Relaxed surfaces of RbNi3In4 (R-3m)

Miller indices refer to the conventional cell with roughly a = 5.2 Å, c = 45.1 Å. A slab's termination, or an adsorbate's site, needn't be the most stable one. Unless it was free, the lattice is the bulk crystal's, which may come from another functional.

A (0001) slab (8 In, 6 Ni and 2 Rb atoms), relaxed in r2SCAN+rVV10:
16
Lattice="5.2099 0 0 -2.6049 4.5119 0 0 0 28.7612" pbc="T T F"
Rb 0 0 7.819
In 2.605 1.504 10.061
In 0 3.008 10.061
In 0 0 12.182
Ni 2.605 0 12.242
Ni -1.303 2.256 12.242
Ni 1.303 2.256 12.242
In 2.605 1.504 14.381
In 0 3.008 14.381
Ni 2.605 0 16.519
Ni -1.302 2.256 16.519
Ni 1.302 2.256 16.519
In 0 0 16.579
In 2.605 1.504 18.701
In 0 3.008 18.701
Rb 0 0 20.942

A (01-12) slab (24 In, 18 Ni and 6 Rb atoms), relaxed in r2SCAN+rVV10:
48
Lattice="5.2099 0 0 0 15.191 0 0 0 28.3233" pbc="T T F"
Rb 0 5.528 7.454
In 0 1.959 7.944
Ni 2.605 2.081 8.128
In 2.605 10.875 8.269
In 2.605 14.86 8.908
In 0 10.413 9.485
Ni 1.315 12.704 9.49
Ni 3.894 12.704 9.49
In 2.605 4.042 9.721
Ni 1.314 1.696 10.185
Ni 3.896 1.696 10.185
Rb 2.605 7.842 10.416
In 0 14.672 10.475
In 0 3.715 11.264
Ni 0 12.228 11.536
In 2.605 12.134 11.61
Ni 0 1.259 12.374
In 2.605 1.279 12.377
In 0 9.749 12.48
Rb 2.605 5.404 13.19
In 0 14.023 13.432
Ni 1.274 11.734 13.755
Ni 3.936 11.734 13.755
In 2.605 9.45 14.014
In 0 3.061 14.309
Ni 1.331 0.777 14.569
Ni 3.879 0.777 14.569
In 2.605 13.679 14.891
Rb 0 7.107 15.134
In 2.605 2.762 15.844
In 0 11.232 15.946
Ni 2.605 11.252 15.949
In 0 0.377 16.713
Ni 2.605 0.283 16.788
In 2.605 8.796 17.059
In 2.605 13.03 17.848
Rb 0 4.669 17.907
Ni 1.291 10.815 18.138
Ni 3.919 10.815 18.138
In 0 8.468 18.602
In 2.605 2.098 18.838
Ni 1.29 14.998 18.834
Ni 3.92 14.998 18.834
In 0 12.842 19.415
In 0 1.636 20.055
Ni 0 10.43 20.195
In 2.605 10.552 20.379
Rb 2.605 6.983 20.869

A (10-11) slab (24 In, 18 Ni and 6 Rb atoms), relaxed in r2SCAN+rVV10 with the first 20 atoms held:
48
Lattice="5.2099 0 0 -2.6049 14.966 0 0 0 28.9319" pbc="T T F"
Ni 2.605 2.132 12.004
In 0 2.172 12.002
Ni 0 12.834 12.439
In 2.605 12.794 12.441
Rb 2.605 8.568 12.868
In 2.605 4.449 13.284
In 2.605 0.154 13.718
In 0 10.807 14.153
Ni 1.301 2.359 14.252
Ni 3.909 2.359 14.252
Ni -1.301 13.06 14.68
Ni 1.301 13.06 14.68
In 0 4.612 14.779
In 0 0.3 15.214
In 2.605 10.971 15.648
Rb 2.605 6.851 16.064
Ni 0 2.586 16.493
In 2.605 2.626 16.491
In 0 13.247 16.93
Ni 2.605 13.287 16.928
Rb 0 8.682 7.488
In 0 12.387 7.969
Ni 2.605 12.325 8.162
In 0 3.75 8.794
In 2.605 14.69 9.119
In 2.605 10.259 9.625
Ni 1.3 1.83 9.864
Ni 3.91 1.83 9.864
In 2.605 4.096 10.136
Ni -1.312 12.577 10.221
Ni 1.312 12.577 10.221
In 0 14.76 10.702
In 0 10.479 11.133
Rb 0 6.481 11.227
Rb 0 8.939 17.705
In 0 4.94 17.799
In 0 0.659 18.23
Ni 1.312 2.843 18.711
Ni 3.898 2.843 18.711
In 2.605 11.323 18.796
Ni -1.3 13.589 19.067
Ni 1.3 13.589 19.067
In 2.605 5.16 19.307
In 2.605 0.729 19.813
In 0 11.67 20.138
Ni 2.605 3.095 20.769
In 0 3.033 20.963
Rb 0 6.738 21.444

A (11-23) slab (40 In, 30 Ni and 10 Rb atoms), relaxed in r2SCAN+rVV10 with the first 30 atoms held:
80
Lattice="9.0238 0 0 -1.504 15.1164 0 0 0 29.4647" pbc="T T F"
In 3.008 15.022 12.543
Ni 7.522 14.983 12.536
In 1.504 2.022 12.913
In 7.52 2.011 12.911
Ni 0.753 10.536 13.082
Ni 5.265 10.537 13.078
Rb 4.512 4.09 13.275
Rb 7.52 6.089 13.624
Ni 0.751 14.759 13.817
Ni 5.263 14.758 13.821
In 1.504 8.156 13.986
In 4.512 8.168 13.988
Ni 3.006 10.312 14.363
In 7.52 10.272 14.356
In 1.504 12.426 14.733
In 4.512 12.42 14.732
Ni 3.01 14.534 15.102
In 7.52 14.574 15.109
In 3.008 1.562 15.477
In 6.016 1.573 15.479
Ni 0.753 10.088 15.644
Ni 5.265 10.087 15.648
Rb 0 3.641 15.84
Rb 3.008 5.64 16.19
Ni 0.751 14.309 16.387
Ni 5.263 14.31 16.383
In 0 7.719 16.554
In 6.016 7.707 16.552
In 3.008 9.824 16.922
Ni 7.518 9.863 16.929
Rb 7.989 8.584 6.92
Ni 0.784 11.228 8.386
In 4.758 9.507 8.528
Ni 6.869 0.463 9.034
In 1.861 8.918 9.132
Rb 4.336 5.859 9.223
In 7.453 11.296 9.277
Ni 2.975 11.219 9.361
In 4.583 13.222 9.448
In 1.538 13.392 9.571
Ni 4.651 0.244 10.036
In 0.138 0.376 9.971
In 6.106 2.531 10.249
In 3.105 2.273 10.292
Rb 0.186 4.702 10.321
Ni 0.733 10.936 10.616
Ni 5.264 11.027 10.564
Ni 2.285 0.063 11.25
Ni 6.802 0.066 11.291
In 5.96 8.615 11.323
In -0.048 8.545 11.398
In 3.025 10.677 11.835
Ni 7.528 10.742 11.838
In -0.007 12.878 12.171
In 6.025 12.869 12.187
In -0.01 11.977 17.278
In 6.023 11.968 17.294
Ni 7.511 14.104 17.627
In 2.991 14.169 17.629
In 1.56 1.115 18.142
In 7.568 1.184 18.067
Ni 0.717 9.664 18.173
Ni 5.235 9.667 18.215
Ni 5.283 13.91 18.849
Ni 0.752 13.819 18.9
Rb 7.334 5.028 19.144
In 1.414 7.198 19.215
In 4.415 7.457 19.173
Ni 2.869 9.486 19.428
In 7.382 9.354 19.494
In 4.478 11.454 19.894
In 1.433 11.624 20.017
Ni 3.041 13.627 20.104
Rb 3.184 3.87 20.242
In 7.586 13.55 20.188
In 5.659 0.812 20.333
Ni 0.65 9.267 20.431
In 2.762 0.223 20.937
Ni 5.232 13.618 21.078
Rb 8.555 1.146 22.545

A (02-21) slab (40 In, 30 Ni and 10 Rb atoms), relaxed in r2SCAN+rVV10 with the first 32 atoms held:
80
Lattice="5.2099 0 0 -2.6049 29.8184 0 0 0 28.029" pbc="T T F"
In 0 19.034 11.817
Rb 0 23.168 12.026
Ni 1.301 12.541 12.241
Ni 3.909 12.541 12.241
In 0 27.41 12.24
Ni 2.605 27.45 12.244
Ni 0 1.913 12.456
In 2.605 1.953 12.46
Ni -1.304 16.822 12.459
Ni 1.304 16.822 12.459
Rb 2.605 6.195 12.675
In 2.605 10.33 12.883
In 2.605 14.641 13.101
In 2.605 18.97 13.32
In 2.605 25.189 13.634
In 2.605 29.518 13.852
In 0 4.011 14.07
Rb 0 8.145 14.279
In 0 12.387 14.493
Ni 2.605 12.427 14.497
Ni -1.304 27.337 14.494
Ni 1.304 27.337 14.494
Ni 1.304 1.799 14.713
Ni 3.905 1.799 14.713
In 0 16.748 14.713
Ni 2.605 16.709 14.709
Rb 0 20.99 14.928
In 0 25.125 15.136
In 0 29.437 15.354
In 2.605 3.947 15.573
In 2.605 10.166 15.887
In 2.605 14.495 16.106
Rb 0 5.062 6.901
In 0 1.801 7.986
Ni 2.605 2.114 8.144
In 0 25.604 9.228
In 0 29.648 9.237
Rb 2.605 8.743 9.278
In 2.605 4.325 9.429
Rb 2.605 20.378 9.456
In 2.605 12.568 9.974
Ni 0 12.51 10.146
Ni -1.316 27.609 10.094
Ni 1.316 27.609 10.094
Ni 1.321 2.044 10.224
Ni 3.889 2.044 10.224
In 2.605 16.802 10.176
Ni 0 16.994 10.349
In 2.605 25.341 10.502
In 2.605 29.706 10.835
In 0 4.179 10.987
In 0 10.32 11.378
In 0 14.714 11.407
In 2.605 18.78 16.421
Ni 1.298 12.326 16.712
Ni 3.911 12.326 16.712
In 2.605 27.105 16.668
Ni 0 27.21 16.757
In 0 1.774 16.9
Ni -1.296 16.561 16.863
Ni 1.296 16.561 16.863
Ni 2.605 1.689 16.978
Rb 0 6.162 17.348
In 0 10.058 17.463
In 0 14.494 17.698
In 0 18.551 17.828
In 0 24.856 18.126
In 0 29.284 18.396
In 2.605 3.812 18.676
Ni 0 12.207 18.796
Ni -1.296 27.122 18.849
Ni 1.296 27.122 18.849
In 2.605 12.335 18.963
Rb 2.605 21.448 18.96
Ni 1.287 1.545 19.084
Ni 3.923 1.545 19.084
In 2.605 25.06 19.477
In 2.605 29.192 19.713
Rb 2.605 8.845 19.895
In 0 3.534 19.994

A (10-14) slab (24 In, 18 Ni and 6 Rb atoms), relaxed in r2SCAN+rVV10 with the first 18 atoms held:
48
Lattice="5.2099 0 0 0 16.0596 0 0 0 28.8974" pbc="T T F"
In 2.605 1.188 12.133
In 2.605 8.111 12.581
In 0 10.655 13.175
Ni 2.605 10.693 13.162
In 0 1.763 13.523
Ni 1.301 15.512 13.647
Ni 3.909 15.512 13.647
In 2.605 13.245 13.751
Rb 2.605 4.272 14.132
Rb 0 6.717 14.766
In 0 13.804 15.147
Ni 1.304 11.537 15.251
Ni 3.905 11.537 15.251
In 2.605 9.226 15.374
Ni 0 0.296 15.735
In 2.605 0.334 15.723
In 0 2.878 16.317
In 0 9.801 16.764
In 0 15.534 8.215
Rb 2.605 6.054 8.678
In 2.605 9.422 8.895
Ni 0 9.127 9.136
In 2.605 0.097 9.291
In 0 11.64 9.455
Ni 1.308 13.852 9.614
Ni 3.902 13.852 9.614
Rb 0 2.881 10.021
In 0 7.424 11.044
In 2.605 12.085 10.968
Ni 1.284 9.84 11.099
Ni 3.926 9.84 11.099
In 0 14.739 11.603
Ni 2.605 14.661 11.565
In 2.605 12.31 17.295
Ni 0 12.388 17.332
Ni 1.321 1.149 17.798
Ni 3.889 1.149 17.798
In 2.605 3.565 17.853
In 0 14.963 17.93
Rb 2.605 8.108 18.877
Ni 1.297 13.197 19.284
Ni 3.913 13.197 19.284
In 2.605 15.408 19.443
In 0 10.892 19.607
Ni 2.605 1.862 19.761
In 0 1.567 20.002
Rb 0 4.935 20.219
In 2.605 11.515 20.683

A (02-21) slab (40 In, 30 Ni and 10 Rb atoms), relaxed in r2SCAN+rVV10 with the first 24 atoms held:
80
Lattice="5.2099 0 0 -2.6049 29.8184 0 0 0 26.8513" pbc="T T F"
Rb 2.605 6.195 11.497
In 2.605 10.33 11.706
In 2.605 14.641 11.923
In 2.605 18.97 12.142
In 2.605 25.189 12.456
In 2.605 29.518 12.675
In 0 4.011 12.892
Rb 0 8.145 13.101
In 0 12.387 13.316
Ni 2.605 12.427 13.32
Ni -1.304 27.337 13.316
Ni 1.304 27.337 13.316
Ni 1.304 1.799 13.535
Ni 3.905 1.799 13.535
In 0 16.748 13.536
Ni 2.605 16.709 13.531
Rb 0 20.99 13.75
In 0 25.125 13.959
In 0 29.437 14.177
In 2.605 3.947 14.395
In 2.605 10.166 14.709
In 2.605 14.495 14.928
In 2.605 18.806 15.146
Rb 2.605 22.941 15.354
Rb 2.605 8.717 8.03
Rb 2.605 20.272 8.126
In 0 25.586 8.06
In 0 29.747 8.293
In 2.605 4.093 8.454
In 2.605 12.551 8.83
Ni -1.29 27.589 8.938
Ni 1.29 27.589 8.938
Ni 0 12.503 8.987
In 2.605 16.8 9.049
Ni 1.316 2.012 9.147
Ni 3.894 2.012 9.147
Ni 0 16.994 9.193
In 2.605 25.32 9.371
In 2.605 29.679 9.622
In 0 4.214 9.794
In 0 10.308 10.195
In 0 14.708 10.236
In 0 19.092 10.572
Rb 0 22.962 10.684
Ni 2.605 27.452 11.046
Ni 1.292 12.544 11.098
Ni 3.918 12.544 11.098
In 0 27.373 11.124
Ni 0 1.92 11.262
In 2.605 1.969 11.343
Ni -1.292 16.811 11.313
Ni 1.292 16.811 11.313
Ni 1.292 12.325 15.539
Ni 3.918 12.325 15.539
In 2.605 27.167 15.508
Ni 0 27.216 15.59
In 0 1.762 15.728
Ni 2.605 1.684 15.805
Ni -1.292 16.592 15.754
Ni 1.292 16.592 15.754
Rb 0 6.173 16.167
In 0 10.044 16.279
In 0 14.428 16.615
In 0 18.828 16.657
In 0 24.921 17.057
In 0 29.275 17.23
In 2.605 3.816 17.48
Ni 0 12.141 17.658
Ni -1.316 27.124 17.704
Ni 1.316 27.124 17.704
In 2.605 12.336 17.803
Ni 1.29 1.547 17.913
Ni 3.92 1.547 17.913
Ni 0 16.632 17.864
In 2.605 16.585 18.022
In 2.605 25.043 18.398
In 2.605 29.207 18.559
Rb 2.605 8.863 18.725
In 0 3.549 18.791
Rb 2.605 20.419 18.821

A (01-11) slab (56 In, 42 Ni and 14 Rb atoms), relaxed in r2SCAN+rVV10 with the first 50 atoms held:
112
Lattice="5.2099 0 0 -2.6049 44.898 0 0 0 28.0929" pbc="T T F"
In 0 10.203 11.791
In 2.605 25.181 11.792
In 0 42.272 12.006
Ni 2.605 42.312 12.013
In 0 14.515 12.226
In 2.605 29.476 12.226
Ni 0 1.679 12.439
In 2.605 1.719 12.445
In 0 18.81 12.66
In 2.605 33.788 12.661
Ni 1.301 12.305 12.758
Ni 3.909 12.305 12.758
Rb 2.605 5.945 12.872
Rb 0 22.929 13.076
Ni 1.304 16.569 13.191
Ni 3.905 16.569 13.191
In 2.605 10.064 13.288
In 2.605 39.984 13.287
In 0 27.155 13.503
Ni 2.605 27.195 13.509
In 2.605 14.359 13.722
In 2.605 44.296 13.722
In 0 31.5 13.942
Ni 2.605 31.46 13.935
In 0 3.693 14.156
In 2.605 18.671 14.158
Ni -1.304 42.086 14.254
Ni 1.304 42.086 14.254
Rb 0 35.725 14.368
Rb 0 7.812 14.572
Ni 1.304 1.452 14.687
Ni 3.905 1.452 14.687
In 2.605 24.867 14.783
In 0 39.845 14.784
In 0 12.038 14.999
Ni 2.605 12.078 15.005
In 2.605 29.179 15.219
In 0 44.14 15.218
Ni 2.605 16.343 15.432
In 0 16.383 15.438
In 2.605 3.554 15.654
In 2.605 33.474 15.653
Ni -1.304 26.968 15.75
Ni 1.304 26.968 15.75
Rb 0 20.608 15.865
Rb 2.605 37.593 16.069
Ni -1.301 31.233 16.183
Ni 1.301 31.233 16.183
In 2.605 9.749 16.28
In 0 24.727 16.281
Rb 0 5.113 7.062
In 0 1.797 7.97
Ni 2.605 2.1 8.149
Rb 2.605 35.195 8.683
In 0 40.613 8.923
In 0 44.657 9.117
In 2.605 4.244 9.546
In 2.605 31.691 9.457
Rb 2.605 8.724 9.624
Ni 0 31.867 9.654
Ni -1.317 42.577 9.874
Ni 1.317 42.577 9.874
Ni 1.32 1.921 10.217
Ni 3.89 1.921 10.217
In 2.605 40.287 10.193
Rb 2.605 20.241 10.364
In 0 25.473 10.368
In 2.605 12.532 10.498
In 0 29.534 10.613
Ni 0 12.467 10.676
In 2.605 44.635 10.719
In 2.605 16.622 10.905
In 0 4.016 11.087
Ni 0 16.806 11.109
In 0 33.948 11.083
Ni -1.303 27.434 11.365
Ni 1.303 27.434 11.365
Rb 0 37.845 11.383
Ni -1.307 31.666 11.734
Ni 1.307 31.666 11.734
In 2.605 41.826 16.428
Ni 0 41.878 16.516
In 2.605 14.025 16.736
Ni 2.605 1.246 16.943
In 0 1.334 16.871
In 0 29.109 16.853
In 0 33.227 17.076
Ni 1.293 11.846 17.217
Ni 3.917 11.846 17.217
In 2.605 18.365 17.283
Rb 0 5.702 17.506
Ni 1.311 16.078 17.567
Ni 3.898 16.078 17.567
Ni 0 26.759 17.809
In 0 39.544 17.847
In 0 9.546 17.866
In 2.605 26.913 18.021
In 0 13.979 18.307
In 0 43.875 18.256
In 0 18.026 18.573
Rb 2.605 23.301 18.597
Ni -1.312 41.72 18.62
Ni 1.312 41.72 18.62
In 2.605 3.308 18.735
Ni 1.29 1.028 19.044
Ni 3.92 1.028 19.044
In 2.605 39.621 19.191
Ni 0 11.635 19.291
In 2.605 11.733 19.465
In 2.605 43.743 19.592
In 0 2.973 20.041
Rb 2.605 8.184 20.227

A (10-10) slab (56 In, 42 Ni and 14 Rb atoms), relaxed in r2SCAN+rVV10 with the first 44 atoms held:
112
Lattice="5.2099 0 0 0 44.6707 0 0 0 27.9339" pbc="T T F"
Ni 0 2.143 12.462
In 2.605 2.183 12.464
Rb 2.605 6.431 12.464
In 2.605 10.571 12.464
In 2.605 14.888 12.464
In 2.605 19.222 12.464
In 2.605 25.449 12.464
In 2.605 29.783 12.464
In 2.605 34.1 12.464
Rb 2.605 38.24 12.464
Ni 0 42.527 12.466
In 2.605 42.487 12.464
Ni 1.304 27.637 13.215
Ni 3.905 27.637 13.215
Ni 1.301 31.924 13.217
Ni 3.909 31.924 13.217
In 0 0.003 13.968
In 0 4.32 13.968
Rb 0 8.46 13.968
In 0 12.707 13.968
Ni 2.605 12.747 13.97
Ni 2.605 17.034 13.966
In 0 17.073 13.968
Rb 0 21.321 13.968
In 0 25.461 13.968
In 0 29.778 13.968
In 0 34.112 13.968
In 0 40.339 13.968
Ni 1.304 2.143 14.721
Ni 3.905 2.143 14.721
Ni 1.301 42.527 14.719
Ni 3.909 42.527 14.719
In 2.605 -0.003 15.472
In 2.605 4.332 15.472
In 2.605 10.559 15.472
In 2.605 14.893 15.472
In 2.605 19.21 15.472
Rb 2.605 23.35 15.472
Ni 0 27.637 15.474
In 2.605 27.597 15.472
Ni 0 31.924 15.47
In 2.605 31.964 15.472
Rb 2.605 36.211 15.472
In 2.605 40.351 15.472
Rb 0 5.015 6.763
In 0 1.808 8.003
Ni 2.605 2.128 8.145
Rb 2.605 19.969 8.372
Rb 2.605 8.807 8.948
In 2.605 4.401 9.319
In 2.605 44.572 9.352
In 2.605 12.672 9.471
In 2.605 16.714 9.481
In 2.605 40.531 9.548
Ni 0 12.615 9.637
Ni 0 17.091 9.627
Rb 0 35.295 10.045
Ni 1.321 2.162 10.226
Ni 3.889 2.162 10.226
Ni 1.289 42.578 10.311
Ni 3.921 42.578 10.311
Rb 0 23.898 10.39
In 0 14.871 10.792
In 0 40.334 10.832
In 0 0.039 10.945
In 0 4.333 10.882
In 0 19.28 10.894
In 0 27.706 10.927
In 0 31.758 10.937
In 0 10.485 10.963
Ni 2.605 27.6 11.131
Ni 2.605 31.95 11.123
Ni 1.293 12.745 11.742
Ni 3.917 12.745 11.742
Ni 1.301 17.038 11.747
Ni 3.909 17.038 11.747
Ni 1.309 17.001 16.122
Ni 3.901 17.001 16.122
Ni 1.298 12.758 16.189
Ni 3.912 12.758 16.189
In 0 2.226 16.907
In 0 19.057 16.86
In 0 42.409 16.901
Ni 2.605 2.145 16.99
In 0 29.796 17.014
Ni 2.605 42.513 16.985
Rb 0 6.636 17.139
In 0 10.533 17.064
In 0 14.986 17.062
In 0 25.453 17.076
In 0 34.093 17.051
Ni 1.296 27.691 17.633
Ni 3.914 27.691 17.633
Ni 1.308 31.902 17.637
Ni 3.902 31.902 17.637
Ni 0 12.753 18.273
In 2.605 12.889 18.434
In 2.605 25.669 18.427
In 2.605 29.791 18.404
In 2.605 33.918 18.52
In 2.605 40.228 18.466
In 2.605 44.663 18.519
In 2.605 4.348 18.578
Ni 1.287 2.103 19.099
Ni 3.923 2.103 19.099
Ni 1.308 42.525 19.079
Ni 3.902 42.525 19.079
Rb 0 36.841 19.505
Rb 2.605 9.458 19.562
In 0 40.489 19.795
In 0 44.636 19.839
In 0 4.136 19.908

A (01-11) slab (56 In, 42 Ni and 14 Rb atoms), relaxed in r2SCAN+rVV10 with the first 46 atoms held:
112
Lattice="5.2099 0 0 -2.6049 44.898 0 0 0 26.3739" pbc="T T F"
In 0 31.5 11.162
Ni 2.605 31.46 11.156
In 0 3.693 11.377
In 2.605 18.671 11.378
Ni -1.304 42.086 11.474
Ni 1.304 42.086 11.474
Rb 0 35.725 11.589
Rb 0 7.812 11.793
Ni 1.304 1.452 11.907
Ni 3.905 1.452 11.907
In 2.605 24.867 12.003
In 0 39.845 12.005
In 0 12.038 12.219
Ni 2.605 12.078 12.226
In 2.605 29.179 12.439
In 0 44.14 12.439
Ni 2.605 16.343 12.652
In 0 16.383 12.658
In 2.605 3.554 12.874
In 2.605 33.474 12.873
Ni -1.304 26.968 12.97
Ni 1.304 26.968 12.97
Rb 0 20.608 13.085
Rb 2.605 37.593 13.289
Ni -1.301 31.233 13.403
Ni 1.301 31.233 13.403
In 2.605 9.749 13.5
In 0 24.727 13.501
In 2.605 41.819 13.716
Ni 0 41.858 13.722
In 2.605 14.062 13.935
In 0 29.023 13.935
Ni 2.605 1.226 14.148
In 0 1.265 14.155
In 2.605 18.357 14.369
In 0 33.335 14.37
Ni 1.304 11.851 14.467
Ni 3.905 11.851 14.467
Rb 0 5.491 14.581
Rb 2.605 22.476 14.785
Ni 1.301 16.116 14.9
Ni 3.909 16.116 14.9
In 0 9.61 14.997
In 0 39.53 14.996
Ni 0 26.741 15.218
In 2.605 26.702 15.212
Rb 2.605 20.034 7.387
In 0 29.672 7.994
In 2.605 16.596 8.195
In 0 3.72 8.34
Rb 2.605 6.75 8.27
Rb 0 38.362 8.267
Ni 0 16.778 8.368
In 0 33.822 8.485
Ni -1.231 27.485 8.65
Ni 1.231 27.485 8.65
In 2.605 25.336 8.814
Ni -1.295 31.673 9.003
Ni 1.295 31.673 9.003
In 0 10.361 9.071
In 0 42.197 9.215
In 0 14.434 9.354
In 2.605 29.503 9.39
Ni 2.605 42.153 9.375
In 2.605 1.746 9.626
Ni 0 1.73 9.782
In 0 18.884 9.795
In 2.605 33.839 9.755
Rb 0 22.955 9.946
Ni 1.303 12.328 10.085
Ni 3.907 12.328 10.085
In 2.605 10.066 10.379
Ni 1.291 16.577 10.442
Ni 3.918 16.577 10.442
In 2.605 39.914 10.496
Ni 2.605 27.192 10.714
In 2.605 44.294 10.736
In 0 27.066 10.797
In 2.605 14.387 10.914
In 0 43.814 15.46
In 0 13.907 15.638
In 2.605 31.135 15.577
Ni 0 31.01 15.66
In 0 18.288 15.878
Ni -1.314 41.624 15.932
Ni 1.314 41.624 15.932
In 2.605 3.238 15.995
Ni 1.303 0.976 16.289
Ni 3.907 0.976 16.289
Rb 2.605 35.247 16.428
Ni 0 11.573 16.592
In 0 24.362 16.619
In 2.605 39.318 16.579
In 2.605 11.558 16.748
Ni 0 16.048 16.999
In 0 28.698 16.984
In 2.605 43.768 17.02
In 2.605 16.004 17.159
In 0 2.943 17.303
Ni -1.31 26.528 17.371
Ni 1.31 26.528 17.371
In 0 32.866 17.559
Ni -1.374 30.716 17.723
Ni 1.374 30.716 17.723
In 2.605 24.379 17.889
In 0 9.583 18.034
Ni 2.605 41.424 18.006
Rb 2.605 6.553 18.104
Rb 2.605 19.839 18.107
In 0 41.606 18.179
In 2.605 28.53 18.38
Rb 0 38.167 18.987
